Relaxed structures from a DFT study of the B20 CoSi(001) / 7.8 N atoms per nm² / B20 CoSi(001) junction

They can include metastable forms and reference structures, such as a clean host or a free molecule. Learned potentials proposed many of the starting structures, and made any amorphous part.

The stack (Co84N6Si84), relaxed in r2SCAN under constraints:
174
Lattice="8.7648 0 0 0 8.7648 0 0 0 37" pbc="T T F"
Si 0.047 0.868 6.547
Si 4.429 0.868 6.547
Co 0.915 3.106 6.5
Co 5.297 3.106 6.5
Si 0.047 5.25 6.547
Si 4.429 5.25 6.547
Co 0.915 7.488 6.5
Co 5.297 7.488 6.5
Co 2.191 0.915 7.415
Co 6.574 0.915 7.415
Si 3.059 3.059 7.368
Si 7.441 3.059 7.368
Co 2.191 5.297 7.415
Co 6.574 5.297 7.415
Si 3.059 7.441 7.368
Si 7.441 7.441 7.368
Co 0 0 8.691
Co 4.382 0 8.691
Si 0.868 2.238 8.738
Si 5.25 2.238 8.738
Co 0 4.382 8.691
Co 4.382 4.382 8.691
Si 0.868 6.621 8.738
Si 5.25 6.621 8.738
Si 2.238 0.047 9.559
Si 6.621 0.047 9.559
Co 3.106 2.191 9.606
Co 7.488 2.191 9.606
Si 2.238 4.429 9.559
Si 6.621 4.429 9.559
Co 3.106 6.574 9.606
Co 7.488 6.574 9.606
Si 0.053 0.865 10.931
Si 4.425 0.859 10.924
Co 0.911 3.103 10.892
Co 5.299 3.099 10.879
Si 0.05 5.244 10.949
Si 4.439 5.251 10.923
Co 0.917 7.476 10.886
Co 5.301 7.479 10.886
Si 7.437 7.434 11.748
Co 2.18 0.892 11.814
Co 6.568 0.927 11.784
Si 3.043 3.041 11.756
Si 7.438 3.07 11.759
Co 2.197 5.288 11.809
Co 6.586 5.303 11.794
Si 3.051 7.421 11.752
Co 4.362 4.377 13.017
Co 4.362 8.738 13.046
Si 0.866 2.235 13.149
Si 5.224 2.258 13.103
Co 8.749 4.373 13.102
Si 0.89 6.595 13.144
Co 8.731 8.755 13.05
Si 5.234 6.582 13.154
Si 6.605 0.071 13.904
Co 3.085 2.154 13.959
Co 7.454 2.213 13.991
Si 2.309 4.418 14.009
Si 6.605 4.503 13.997
Co 3.131 6.497 14.011
Co 7.517 6.584 14.012
Si 2.277 8.758 14.019
Si 4.394 0.874 15.24
Co 5.305 3.158 15.192
Co 0.826 7.55 15.191
Co 5.318 7.556 15.199
Si 8.758 0.917 15.328
Co 0.991 3.148 15.258
Si 0.193 5.324 15.438
Si 4.034 5.724 15.961
Co 6.516 0.991 16.126
Si 7.379 3.082 16.128
Si 7.473 7.677 16.071
Co 6.689 5.355 16.219
Co 2.018 0.887 16.271
N 4.075 3.995 16.503
Si 2.629 3.058 16.922
Si 1.882 7.481 17.109
Co 0.076 4.104 17.401
N 3.268 6.376 17.412
N 3.412 1.536 17.506
Si 4.828 0.403 17.641
N 7.166 6.921 17.623
Si 5.427 4.168 17.691
Co 5.275 6.776 17.687
Si 0.067 1.188 18.064
N 1.808 4.003 18.216
Co 7.019 2.599 18.383
Co 6.925 0.039 18.468
N 1.057 6.702 18.5
Co 2.404 0.49 18.622
Si 8.252 5.929 18.595
Si 2.45 5.574 18.781
Co 0.47 3.533 19.686
Co 4.881 3.65 19.814
Si 5.569 5.882 19.795
Co 0.426 8.075 19.789
Co 4.717 8.112 19.767
Si 5.655 1.482 19.861
Si 1.311 1.501 20.112
Si 7.036 3.695 20.505
Si 2.627 8.01 20.605
Si 6.999 8.034 20.602
Co 7.876 1.429 20.736
Si 2.678 3.695 20.656
Co 3.502 5.791 20.737
Co 7.768 5.819 20.736
Co 3.525 1.493 20.776
Si 0.494 4.584 21.898
Si 0.412 0.101 22.042
Si 4.812 0.137 22.025
Co 5.705 2.393 22.002
Si 4.857 4.526 22.031
Co 1.31 6.769 22.02
Co 5.663 6.783 21.995
Co 1.295 2.434 22.063
Si 7.833 6.718 22.849
Co 2.555 0.209 22.907
Co 6.947 0.198 22.901
Si 3.46 2.357 22.881
Si 7.823 2.361 22.851
Co 2.581 4.595 22.915
Co 6.952 4.584 22.911
Si 3.438 6.733 22.861
Si 1.25 1.53 24.241
Si 5.642 1.524 24.234
Co 0.39 3.69 24.169
Co 4.782 3.673 24.197
Si 1.249 5.909 24.225
Si 5.639 5.909 24.229
Co 0.386 8.055 24.196
Co 4.773 8.054 24.191
Si 2.626 3.723 25.047
Si 7.021 3.72 25.047
Si 2.629 8.102 25.047
Si 7.011 8.101 25.046
Co 3.495 1.482 25.096
Co 7.876 1.483 25.096
Co 3.497 5.863 25.098
Co 7.877 5.864 25.095
Si 0.441 0.153 26.424
Si 4.823 0.153 26.424
Co 1.308 2.392 26.377
Co 5.691 2.392 26.377
Si 0.441 4.536 26.424
Si 4.823 4.536 26.424
Co 1.308 6.774 26.377
Co 5.691 6.774 26.377
Si 3.452 2.345 27.244
Si 7.835 2.345 27.244
Si 3.452 6.727 27.244
Si 7.835 6.727 27.244
Co 2.585 0.2 27.291
Co 6.967 0.2 27.291
Co 2.585 4.583 27.291
Co 6.967 4.583 27.291
Si 1.261 1.524 28.615
Si 5.644 1.524 28.615
Co 0.394 3.668 28.568
Co 4.776 3.668 28.568
Si 1.261 5.906 28.615
Si 5.644 5.906 28.615
Co 0.394 8.051 28.568
Co 4.776 8.051 28.568
Si 2.632 3.715 29.435
Si 7.014 3.715 29.435
Si 2.632 8.098 29.435
Si 7.014 8.098 29.435
Co 3.5 1.477 29.483
Co 7.882 1.477 29.483
Co 3.5 5.859 29.483
Co 7.882 5.859 29.483

The stack (Co84N6Si84), relaxed in r2SCAN under constraints:
174
Lattice="8.7648 0 0 0 8.7648 0 0 0 37" pbc="T T F"
Si 0.047 0.868 6.547
Si 4.429 0.868 6.547
Co 0.915 3.106 6.5
Co 5.297 3.106 6.5
Si 0.047 5.25 6.547
Si 4.429 5.25 6.547
Co 0.915 7.488 6.5
Co 5.297 7.488 6.5
Co 2.191 0.915 7.415
Co 6.574 0.915 7.415
Si 3.059 3.059 7.368
Si 7.441 3.059 7.368
Co 2.191 5.297 7.415
Co 6.574 5.297 7.415
Si 3.059 7.441 7.368
Si 7.441 7.441 7.368
Co 0 0 8.691
Co 4.382 0 8.691
Si 0.868 2.238 8.738
Si 5.25 2.238 8.738
Co 0 4.382 8.691
Co 4.382 4.382 8.691
Si 0.868 6.621 8.738
Si 5.25 6.621 8.738
Si 2.238 0.047 9.559
Si 6.621 0.047 9.559
Co 3.106 2.191 9.606
Co 7.488 2.191 9.606
Si 2.238 4.429 9.559
Si 6.621 4.429 9.559
Co 3.106 6.574 9.606
Co 7.488 6.574 9.606
Si 0.047 0.862 10.933
Si 4.43 0.858 10.924
Co 0.905 3.109 10.887
Co 5.298 3.101 10.874
Si 4.44 5.254 10.925
Co 0.913 7.476 10.891
Co 5.305 7.477 10.888
Si 0.045 5.251 10.952
Si 3.045 3.046 11.742
Co 2.18 0.888 11.802
Co 6.572 0.92 11.793
Si 7.432 3.073 11.755
Co 2.193 5.295 11.81
Co 6.58 5.311 11.804
Si 3.056 7.423 11.75
Si 7.433 7.434 11.763
Co 4.359 4.375 13.018
Co 4.39 8.735 13.041
Si 0.872 2.25 13.113
Si 5.232 2.265 13.096
Co 8.732 4.383 13.103
Co 8.742 8.751 13.064
Si 0.879 6.595 13.163
Si 5.239 6.587 13.187
Si 6.624 0.056 13.948
Co 3.099 2.168 13.933
Co 7.445 2.207 13.979
Si 2.3 4.417 13.994
Si 6.578 4.51 14.004
Co 3.121 6.5 14.013
Si 2.292 8.737 13.975
Co 7.504 6.597 14.066
Si 4.443 0.898 15.202
Si 0.107 0.973 15.231
Co 0.985 3.135 15.231
Co 5.274 3.157 15.223
Co 0.837 7.546 15.237
Co 5.307 7.565 15.262
Si 0.164 5.301 15.414
Si 3.931 5.716 15.972
Co 2.253 0.807 16.14
Si 7.354 3.083 16.067
Co 6.54 0.998 16.204
Si 7.477 7.671 16.206
Co 6.623 5.251 16.288
N 3.965 3.979 16.49
Si 2.534 3.021 16.93
Si 1.762 7.432 17.207
Co 0.101 0.422 17.356
Co 0.032 4.028 17.364
N 3.162 6.313 17.446
N 3.36 1.543 17.528
Si 4.669 0.281 17.582
N 7.051 6.661 17.575
Si 5.24 4.175 17.727
Co 5.181 6.695 17.697
Si 7.838 2.105 18.326
N 1.733 3.915 18.28
N 0.94 6.554 18.534
Co 6.68 0.227 18.569
Co 2.375 0.403 18.568
Si 8.143 5.79 18.642
Si 2.361 5.489 18.805
Co 0.235 3.564 19.701
Co 0.297 7.993 19.727
Si 1.042 1.445 19.85
Si 5.443 1.55 19.831
Co 4.726 3.649 19.832
Si 5.437 5.859 19.824
Co 4.596 8.07 19.764
Si 2.526 3.659 20.649
Si 6.844 3.701 20.612
Si 2.481 7.987 20.591
Si 6.852 8.012 20.606
Co 7.709 1.407 20.708
Co 3.341 1.459 20.74
Co 3.362 5.769 20.761
Co 7.617 5.802 20.76
Si 0.338 4.557 21.919
Si 0.279 0.084 21.991
Si 4.656 0.124 22.009
Co 1.126 2.376 21.95
Co 5.527 2.362 22.001
Co 1.157 6.751 22.015
Co 5.513 6.767 22.006
Si 4.69 4.51 22.061
Si 7.672 2.33 22.835
Co 2.397 0.19 22.887
Co 6.798 0.178 22.891
Si 3.277 2.33 22.858
Co 2.421 4.563 22.91
Co 6.8 4.561 22.918
Si 3.276 6.715 22.865
Si 7.681 6.706 22.857
Co 0.236 3.653 24.148
Si 1.09 1.511 24.211
Si 5.479 1.499 24.224
Co 4.615 3.644 24.195
Si 1.093 5.888 24.217
Si 5.48 5.888 24.231
Co 0.232 8.041 24.18
Co 4.614 8.037 24.183
Si 2.465 3.698 25.04
Si 6.865 3.694 25.042
Si 2.467 8.084 25.036
Si 6.854 8.082 25.036
Co 3.33 1.46 25.085
Co 7.72 1.462 25.084
Co 3.335 5.843 25.092
Co 7.722 5.842 25.089
Si 0.281 0.132 26.415
Si 4.663 0.132 26.415
Co 1.148 2.37 26.368
Co 5.531 2.37 26.368
Si 0.281 4.514 26.415
Si 4.663 4.514 26.415
Co 1.148 6.753 26.368
Co 5.531 6.753 26.368
Si 3.292 2.323 27.235
Si 7.675 2.323 27.235
Si 3.292 6.705 27.235
Si 7.675 6.705 27.235
Co 2.425 0.179 27.282
Co 6.807 0.179 27.282
Co 2.425 4.561 27.282
Co 6.807 4.561 27.282
Si 1.101 1.503 28.606
Si 5.483 1.503 28.606
Co 0.233 3.647 28.559
Co 4.616 3.647 28.559
Si 1.101 5.885 28.606
Si 5.483 5.885 28.606
Co 0.233 8.029 28.559
Co 4.616 8.029 28.559
Si 2.472 3.694 29.427
Si 6.854 3.694 29.427
Si 2.472 8.076 29.427
Si 6.854 8.076 29.427
Co 3.339 1.456 29.474
Co 7.722 1.456 29.474
Co 3.339 5.838 29.474
Co 7.722 5.838 29.474

The stack (Co85N6Si85), relaxed in r2SCAN under constraints:
176
Lattice="8.7648 0 0 0 8.7648 0 0 0 37" pbc="T T F"
Si 0.047 0.868 6.547
Si 4.429 0.868 6.547
Co 0.915 3.106 6.5
Co 5.297 3.106 6.5
Si 0.047 5.25 6.547
Si 4.429 5.25 6.547
Co 0.915 7.488 6.5
Co 5.297 7.488 6.5
Co 2.191 0.915 7.415
Co 6.574 0.915 7.415
Si 3.059 3.059 7.368
Si 7.441 3.059 7.368
Co 2.191 5.297 7.415
Co 6.574 5.297 7.415
Si 3.059 7.441 7.368
Si 7.441 7.441 7.368
Co 0 0 8.691
Co 4.382 0 8.691
Si 0.868 2.238 8.738
Si 5.25 2.238 8.738
Co 0 4.382 8.691
Co 4.382 4.382 8.691
Si 0.868 6.621 8.738
Si 5.25 6.621 8.738
Si 2.238 0.047 9.559
Si 6.621 0.047 9.559
Co 3.106 2.191 9.606
Co 7.488 2.191 9.606
Si 2.238 4.429 9.559
Si 6.621 4.429 9.559
Co 3.106 6.574 9.606
Co 7.488 6.574 9.606
Si 0.045 0.866 10.937
Si 4.43 0.866 10.925
Co 0.91 3.101 10.894
Co 5.294 3.097 10.892
Si 0.048 5.244 10.94
Si 4.433 5.239 10.928
Co 0.911 7.481 10.89
Co 5.3 7.482 10.882
Si 3.049 7.431 11.741
Si 7.448 7.439 11.749
Co 2.179 0.908 11.79
Co 6.571 0.921 11.798
Si 3.05 3.047 11.758
Si 7.438 3.06 11.759
Co 2.196 5.287 11.794
Co 6.582 5.286 11.8
Co 4.365 8.742 13.046
Co 8.75 0 13.084
Si 5.23 2.232 13.141
Co 4.386 4.37 13.08
Co 8.75 4.38 13.084
Si 0.885 6.599 13.143
Si 5.254 6.614 13.072
Si 0.866 2.235 13.165
Si 2.242 0.043 13.93
Si 6.611 0.067 13.937
Si 2.241 4.391 13.95
Co 3.092 2.167 13.959
Co 7.459 2.207 14.014
Si 6.65 4.439 14.003
Co 3.1 6.523 14.021
Co 7.528 6.576 13.999
Si 4.503 5.257 15.214
Co 5.319 7.466 15.165
Si 4.388 0.827 15.325
Co 5.281 3.122 15.292
Co 0.896 3.209 15.288
Co 0.928 7.535 15.266
Si 8.757 0.89 15.38
Si 0.111 5.379 15.475
Si 7.401 7.533 16.095
Co 2.281 0.711 16.195
Co 6.474 0.953 16.153
Si 7.485 3.081 16.18
Co 6.591 5.321 16.179
Si 3.208 7.414 16.168
N 3.954 4.186 16.534
Si 2.33 3.712 16.987
N 2.371 2.062 17.413
Si 0.738 8.267 17.447
Co 0.539 1.728 17.466
Co 0.095 4.39 17.478
N 3.747 6.605 17.674
Co 5.914 2.962 17.834
Si 4.924 5.1 17.807
Co 5.679 7.315 17.797
Si 4.979 0.833 17.942
N 7.623 7.612 17.889
N 1.859 4.662 18.408
Co 7.191 0.631 18.652
Co 2.835 0.912 18.675
N 1.168 7.186 18.741
Si 7.886 2.814 18.766
Si 8.405 6.224 18.772
Si 2.603 6.198 18.95
Co 0.598 4.123 19.91
Co 4.979 4.232 19.941
Si 5.733 2.065 19.967
Si 5.784 6.401 19.955
Co 0.625 8.629 19.986
Co 4.915 8.57 19.999
Si 1.45 2.018 20.071
Si 2.824 4.233 20.803
Si 7.13 4.274 20.819
Si 2.807 8.553 20.811
Si 7.188 8.578 20.791
Co 3.659 2.024 20.925
Co 8.029 1.972 20.911
Co 3.665 6.336 20.924
Co 7.927 6.345 20.933
Co 5.844 2.918 22.148
Si 0.655 5.113 22.094
Si 0.609 0.663 22.205
Si 4.975 0.677 22.193
Co 1.45 2.939 22.172
Si 4.992 5.057 22.211
Co 1.47 7.308 22.199
Co 5.836 7.311 22.168
Si 3.6 2.892 23.033
Si 7.983 2.891 23.026
Si 3.6 7.268 23.037
Si 7.998 7.26 23.034
Co 2.731 0.744 23.083
Co 7.11 0.737 23.077
Co 2.737 5.126 23.085
Co 7.102 5.122 23.098
Co 0.55 4.217 24.332
Si 1.409 2.069 24.398
Si 5.794 2.057 24.401
Co 4.934 4.198 24.366
Si 1.408 6.445 24.398
Si 5.793 6.444 24.408
Co 0.546 8.596 24.367
Co 4.932 8.588 24.364
Si 2.783 4.254 25.219
Si 7.178 4.25 25.222
Si 2.786 8.637 25.221
Si 7.169 8.636 25.219
Co 3.651 2.017 25.266
Co 8.035 2.019 25.265
Co 3.653 6.397 25.272
Co 8.037 6.396 25.271
Co 1.465 2.923 26.549
Co 5.847 2.923 26.549
Co 1.465 7.306 26.549
Co 5.847 7.306 26.549
Si 0.597 0.685 26.596
Si 4.979 0.685 26.596
Si 0.597 5.067 26.596
Si 4.979 5.067 26.596
Si 3.609 2.876 27.416
Si 7.991 2.876 27.416
Si 3.609 7.259 27.416
Si 7.991 7.259 27.416
Co 2.741 0.732 27.463
Co 7.123 0.732 27.463
Co 2.741 5.115 27.463
Co 7.123 5.115 27.463
Co 0.55 4.2 28.74
Co 4.932 4.2 28.74
Co 0.55 8.582 28.74
Co 4.932 8.582 28.74
Si 1.417 2.056 28.787
Si 5.8 2.056 28.787
Si 1.417 6.438 28.787
Si 5.8 6.438 28.787
Si 2.788 4.247 29.608
Si 7.171 4.247 29.608
Si 2.788 8.629 29.608
Si 7.171 8.629 29.608
Co 3.656 2.009 29.655
Co 8.038 2.009 29.655
Co 3.656 6.391 29.655
Co 8.038 6.391 29.655

The stack (Co83N6Si83), relaxed in r2SCAN under constraints:
172
Lattice="8.7648 0 0 0 8.7648 0 0 0 37" pbc="T T F"
Si 0.047 0.868 6.547
Si 4.429 0.868 6.547
Co 0.915 3.106 6.5
Co 5.297 3.106 6.5
Si 0.047 5.25 6.547
Si 4.429 5.25 6.547
Co 0.915 7.488 6.5
Co 5.297 7.488 6.5
Co 2.191 0.915 7.415
Co 6.574 0.915 7.415
Si 3.059 3.059 7.368
Si 7.441 3.059 7.368
Co 2.191 5.297 7.415
Co 6.574 5.297 7.415
Si 3.059 7.441 7.368
Si 7.441 7.441 7.368
Co 0 0 8.691
Co 4.382 0 8.691
Si 0.868 2.238 8.738
Si 5.25 2.238 8.738
Co 0 4.382 8.691
Co 4.382 4.382 8.691
Si 0.868 6.621 8.738
Si 5.25 6.621 8.738
Si 2.238 0.047 9.559
Si 6.621 0.047 9.559
Co 3.106 2.191 9.606
Co 7.488 2.191 9.606
Si 2.238 4.429 9.559
Si 6.621 4.429 9.559
Co 3.106 6.574 9.606
Co 7.488 6.574 9.606
Si 0.051 0.87 10.931
Si 4.431 0.867 10.926
Co 0.913 3.105 10.891
Co 5.303 3.098 10.883
Si 0.05 5.247 10.945
Si 4.438 5.243 10.928
Co 0.913 7.481 10.884
Co 5.301 7.478 10.881
Si 3.05 7.429 11.74
Si 7.435 7.44 11.749
Co 2.183 0.899 11.808
Co 6.566 0.935 11.788
Si 3.047 3.041 11.76
Si 7.433 3.064 11.762
Co 2.196 5.289 11.802
Co 6.584 5.298 11.803
Co 4.361 4.361 13.033
Co 4.36 8.74 13.036
Co 8.728 0.006 13.05
Co 8.745 4.366 13.081
Si 0.891 6.609 13.142
Si 5.23 6.577 13.13
Si 0.871 2.231 13.152
Si 5.244 2.258 13.159
Si 6.616 0.09 13.917
Si 2.256 0.002 13.994
Co 3.108 2.174 13.976
Co 7.458 2.242 14.021
Si 2.291 4.43 14.007
Si 6.611 4.504 14.024
Co 3.113 6.518 13.98
Co 7.53 6.597 13.996
Co 5.343 7.508 15.146
Co 0.806 7.569 15.207
Si 4.353 0.777 15.264
Co 0.942 3.154 15.262
Co 5.32 3.205 15.268
Si 0.009 0.947 15.391
Si 0.143 5.272 15.367
Si 3.917 5.832 15.961
Co 6.483 1.027 16.103
Si 7.456 7.713 16.103
Co 2.149 0.906 16.166
Si 7.569 3.159 16.25
Co 6.716 5.352 16.206
N 3.983 4.1 16.475
Si 2.495 3.19 16.933
Si 1.827 7.647 17.184
N 3.215 6.506 17.433
N 3.254 1.687 17.543
N 7.129 6.887 17.629
Si 4.885 0.963 17.735
Si 5.304 4.311 17.681
Co 5.24 6.773 17.662
Co 6.635 2.572 18.287
Co 6.913 0.016 18.444
N 1.906 4.012 18.43
N 0.958 6.692 18.432
Co 2.156 0.688 18.63
Si 0.023 1.402 18.657
Si 8.192 5.921 18.66
Si 2.385 5.685 18.771
Co 0.097 3.675 19.455
Co 0.277 8.049 19.746
Co 4.628 8.158 19.666
Co 4.762 3.664 19.782
Si 5.399 5.897 19.785
Si 5.545 1.477 19.955
Si 2.46 3.517 20.122
Si 6.88 3.713 20.477
Si 2.469 8.134 20.521
Co 7.724 1.429 20.645
Si 6.873 8.03 20.569
Co 3.409 1.481 20.722
Co 3.334 5.771 20.721
Co 7.637 5.829 20.743
Si 0.499 4.571 21.659
Si 0.359 0.189 21.894
Co 1.224 2.452 21.876
Co 1.203 6.791 21.937
Si 4.686 0.147 21.983
Co 5.592 2.425 21.992
Si 4.696 4.529 21.98
Co 5.54 6.797 21.953
Si 7.757 2.392 22.73
Co 2.444 0.227 22.837
Co 6.836 0.23 22.845
Si 3.308 2.39 22.784
Si 3.313 6.748 22.8
Si 7.726 6.744 22.794
Co 2.433 4.623 22.882
Co 6.808 4.609 22.858
Si 1.148 1.573 24.128
Co 0.289 3.696 24.06
Co 4.657 3.682 24.138
Si 1.126 5.937 24.147
Co 0.281 8.093 24.088
Co 4.656 8.068 24.132
Si 5.528 1.541 24.171
Si 5.519 5.924 24.169
Co 3.381 1.503 25.026
Co 7.784 1.505 25.014
Si 2.511 3.74 24.98
Si 6.92 3.731 24.965
Co 3.384 5.884 25.037
Co 7.772 5.88 25.02
Si 2.512 8.125 24.975
Si 6.908 8.123 24.97
Si 0.33 0.173 26.349
Si 4.712 0.173 26.349
Co 1.197 2.411 26.302
Co 5.58 2.411 26.302
Si 0.33 4.555 26.349
Si 4.712 4.555 26.349
Co 1.197 6.794 26.302
Co 5.58 6.794 26.302
Co 2.474 0.22 27.217
Co 6.856 0.22 27.217
Si 3.341 2.364 27.17
Si 7.724 2.364 27.17
Co 2.474 4.603 27.217
Co 6.856 4.603 27.217
Si 3.341 6.747 27.17
Si 7.724 6.747 27.17
Si 1.15 1.544 28.54
Si 5.532 1.544 28.54
Co 0.282 3.688 28.493
Co 4.665 3.688 28.493
Si 1.15 5.926 28.54
Si 5.532 5.926 28.54
Co 0.282 8.07 28.493
Co 4.665 8.07 28.493
Co 3.388 1.497 29.408
Co 7.771 1.497 29.408
Si 2.521 3.735 29.361
Si 6.903 3.735 29.361
Co 3.388 5.879 29.408
Co 7.771 5.879 29.408
Si 2.521 8.117 29.361
Si 6.903 8.117 29.361

The stack (Co86N6Si86), relaxed in r2SCAN under constraints:
178
Lattice="8.7648 0 0 0 8.7648 0 0 0 37" pbc="T T F"
Si 0.047 0.868 6.547
Si 4.429 0.868 6.547
Co 0.915 3.106 6.5
Co 5.297 3.106 6.5
Si 0.047 5.25 6.547
Si 4.429 5.25 6.547
Co 0.915 7.488 6.5
Co 5.297 7.488 6.5
Co 2.191 0.915 7.415
Co 6.574 0.915 7.415
Si 3.059 3.059 7.368
Si 7.441 3.059 7.368
Co 2.191 5.297 7.415
Co 6.574 5.297 7.415
Si 3.059 7.441 7.368
Si 7.441 7.441 7.368
Co 0 0 8.691
Co 4.382 0 8.691
Si 0.868 2.238 8.738
Si 5.25 2.238 8.738
Co 0 4.382 8.691
Co 4.382 4.382 8.691
Si 0.868 6.621 8.738
Si 5.25 6.621 8.738
Si 2.238 0.047 9.559
Si 6.621 0.047 9.559
Co 3.106 2.191 9.606
Co 7.488 2.191 9.606
Si 2.238 4.429 9.559
Si 6.621 4.429 9.559
Co 3.106 6.574 9.606
Co 7.488 6.574 9.606
Si 0.043 0.861 10.933
Si 4.429 0.867 10.929
Co 0.912 3.1 10.887
Co 5.289 3.102 10.892
Si 0.05 5.248 10.935
Si 4.433 5.244 10.935
Co 0.915 7.48 10.888
Co 5.299 7.485 10.885
Si 3.052 7.433 11.747
Si 7.447 7.435 11.749
Co 2.182 0.905 11.788
Co 6.567 0.92 11.8
Si 3.058 3.055 11.759
Si 7.436 3.062 11.752
Co 2.199 5.293 11.788
Co 6.578 5.292 11.799
Si 0.853 2.225 13.125
Si 5.228 2.243 13.145
Co 4.395 4.393 13.099
Co 8.751 4.39 13.066
Si 0.89 6.6 13.149
Si 5.261 6.63 13.097
Co 4.364 8.745 13.057
Co 8.76 8.747 13.076
Si 2.237 0.056 13.943
Si 6.614 0.053 13.928
Co 3.092 2.169 13.948
Si 2.246 4.397 13.928
Co 7.455 2.21 13.982
Si 6.648 4.428 13.99
Co 3.1 6.551 14.036
Co 7.524 6.585 14.005
Co 0.897 3.158 15.197
Co 5.291 7.499 15.233
Si 4.378 0.87 15.338
Co 5.253 3.13 15.33
Si 4.525 5.324 15.254
Co 0.943 7.543 15.297
Si 0.018 0.901 15.37
Si 0.143 5.335 15.438
Co 6.549 0.902 16.08
Co 6.651 5.273 16.116
Si 7.405 7.521 16.096
Co 2.222 0.798 16.226
Si 7.422 3.05 16.169
Si 3.146 7.477 16.195
N 3.866 4.266 16.497
Si 2.28 3.618 16.875
Co 0.138 4.23 17.4
N 2.647 2.086 17.542
Si 0.759 8.128 17.494
Si 5.133 4.446 17.716
N 3.626 6.843 17.789
N 7.66 7.38 17.845
Si 5.283 0.234 17.871
Co 5.622 6.78 17.863
Co 5.948 2.402 17.952
Co 1.016 1.429 18.198
N 1.849 4.478 18.374
Si 3.901 2.025 18.733
Si 7.974 2.467 18.741
Si 8.453 6.066 18.74
N 1.212 6.941 18.726
Co 3.156 8.62 18.705
Co 7.42 0.296 18.789
Co 7.006 4.491 18.927
Si 2.646 5.94 18.959
Co 0.807 3.61 19.868
Co 4.93 3.618 19.96
Si 5.791 5.946 20.047
Si 5.999 1.501 20.147
Co 5.141 8.097 20.112
Co 0.727 8.187 20.117
Si 1.644 1.451 20.264
Si 2.869 3.767 20.865
Si 2.958 8.002 20.92
Si 7.336 8.073 20.903
Co 3.791 1.45 20.954
Co 8.2 1.499 21.021
Si 7.319 3.69 20.962
Co 3.75 5.823 20.964
Co 8.065 5.828 20.96
Co 5.957 2.39 22.247
Si 0.769 4.602 22.164
Co 5.96 6.763 22.249
Si 0.735 0.146 22.332
Si 5.115 0.143 22.307
Co 1.597 2.432 22.274
Si 5.099 4.524 22.266
Co 1.593 6.784 22.279
Si 3.734 2.366 23.111
Si 8.114 2.364 23.132
Si 3.73 6.726 23.117
Si 8.129 6.723 23.091
Co 2.882 0.212 23.174
Co 7.25 0.204 23.172
Co 2.862 4.594 23.155
Co 7.234 4.589 23.155
Co 0.679 3.695 24.416
Co 5.063 3.674 24.441
Co 5.06 8.051 24.449
Si 1.547 1.54 24.487
Si 5.926 1.527 24.49
Si 1.537 5.915 24.476
Si 5.924 5.91 24.483
Co 0.675 8.061 24.455
Co 3.782 1.491 25.348
Co 8.167 1.493 25.349
Si 2.912 3.727 25.299
Si 7.304 3.726 25.301
Co 8.165 5.866 25.347
Si 2.918 8.107 25.307
Si 7.3 8.103 25.305
Co 3.78 5.865 25.351
Co 1.594 2.396 26.63
Co 5.976 2.396 26.63
Co 1.594 6.779 26.63
Co 5.976 6.779 26.63
Si 0.727 0.158 26.677
Si 5.109 0.158 26.677
Si 0.727 4.54 26.677
Si 5.109 4.54 26.677
Co 2.871 0.205 27.545
Co 7.253 0.205 27.545
Si 3.738 2.349 27.497
Si 8.121 2.349 27.497
Co 2.871 4.587 27.545
Co 7.253 4.587 27.545
Si 3.738 6.732 27.497
Si 8.121 6.732 27.497
Co 0.679 3.673 28.821
Co 5.062 3.673 28.821
Co 0.679 8.055 28.821
Co 5.062 8.055 28.821
Si 1.547 1.529 28.868
Si 5.929 1.529 28.868
Si 1.547 5.911 28.868
Si 5.929 5.911 28.868
Co 3.785 1.482 29.736
Co 8.168 1.482 29.736
Si 2.918 3.72 29.689
Si 7.3 3.72 29.689
Co 3.785 5.864 29.736
Co 8.168 5.864 29.736
Si 2.918 8.102 29.689
Si 7.3 8.102 29.689
